Relaxed surfaces of CaPd2Au4 (I4/mmm)

Miller indices refer to the conventional cell with roughly a = 7.0 Å, c = 5.5 Å. A slab's termination, or an adsorbate's site, needn't be the most stable one. Unless it was free, the lattice is the bulk crystal's, which may come from another functional.

A (001) slab (16 Au, 4 Ca and 8 Pd atoms), relaxed in r2SCAN:
28
Lattice="6.9332 0 0 0 6.9332 0 0 0 25.8113" pbc="T T F"
Pd 0 3.467 7.694
Au 2.093 2.091 8.854
Au 4.841 2.091 8.854
Au 2.093 4.842 8.854
Au 4.841 4.842 8.854
Ca 0 0 9.056
Pd 3.467 0 10.028
Pd 0 3.467 10.295
Ca 3.467 3.467 11.538
Au 1.395 1.389 11.563
Au 5.539 1.389 11.563
Au 1.395 5.544 11.563
Au 5.539 5.544 11.563
Pd 3.467 0 12.823
Pd 0 3.467 12.988
Au 2.072 2.078 14.248
Au 4.861 2.078 14.248
Au 2.072 4.855 14.248
Au 4.861 4.855 14.248
Ca 0 0 14.273
Pd 3.467 0 15.516
Pd 0 3.467 15.784
Ca 3.467 3.467 16.755
Au 1.374 1.376 16.957
Au 5.559 1.376 16.957
Au 1.374 5.557 16.957
Au 5.559 5.557 16.957
Pd 3.467 0 18.117

A (001) slab with O added as an adsorbate (16 Au, 4 Ca, 1 O and 8 Pd atoms), relaxed in r2SCAN with the first 15 atoms held:
29
Lattice="6.9332 0 0 0 6.9332 0 0 0 25.8113" pbc="T T F"
Pd 0 3.467 6.444
Au 2.093 2.091 7.604
Au 4.841 2.091 7.604
Au 2.093 4.842 7.604
Au 4.841 4.842 7.604
Ca 0 0 7.806
Pd 3.467 0 8.778
Pd 0 3.467 9.045
Au 1.395 1.389 10.313
Au 5.539 1.389 10.313
Ca 3.467 3.467 10.288
Au 1.395 5.544 10.313
Au 5.539 5.544 10.313
Pd 3.467 0 11.573
Pd 0 3.467 11.738
Au 2.103 2.087 12.982
Au 4.888 2.072 12.997
Au 2.103 4.846 12.982
Au 4.888 4.862 12.997
Ca 0.053 0 13.085
Pd 3.42 0 14.272
Pd 6.907 3.467 14.52
Ca 3.473 3.467 15.558
Au 5.541 1.359 15.662
Au 5.541 5.574 15.662
Au 1.347 1.292 15.844
Au 1.347 5.641 15.844
O 1.406 3.467 16.152
Pd 3.552 0 16.898

A (001) slab with O added as an adsorbate (16 Au, 4 Ca, 1 O and 8 Pd atoms), relaxed in r2SCAN with the first 15 atoms held:
29
Lattice="6.9332 0 0 0 6.9332 0 0 0 25.8113" pbc="T T F"
Pd 0 3.467 6.444
Au 2.093 2.091 7.604
Au 4.841 2.091 7.604
Au 2.093 4.842 7.604
Au 4.841 4.842 7.604
Ca 0 0 7.806
Pd 3.467 0 8.778
Pd 0 3.467 9.045
Au 1.395 1.389 10.313
Au 5.539 1.389 10.313
Ca 3.467 3.467 10.288
Au 1.395 5.544 10.313
Au 5.539 5.544 10.313
Pd 3.467 0 11.573
Pd 0 3.467 11.738
Au 4.819 4.814 12.935
Au 2.074 2.064 13.002
Au 4.868 2.063 13.008
Ca 0.005 6.903 12.988
Au 2.062 4.843 13.076
Pd 3.483 6.923 14.244
Pd 0.058 3.413 14.512
Au 5.616 5.596 15.467
Au 1.401 1.159 15.613
Au 5.587 1.405 15.705
Ca 3.436 3.476 15.766
Au 1.133 5.314 16.225
Pd 3.626 6.805 16.833
O 2.9 4.989 17.229
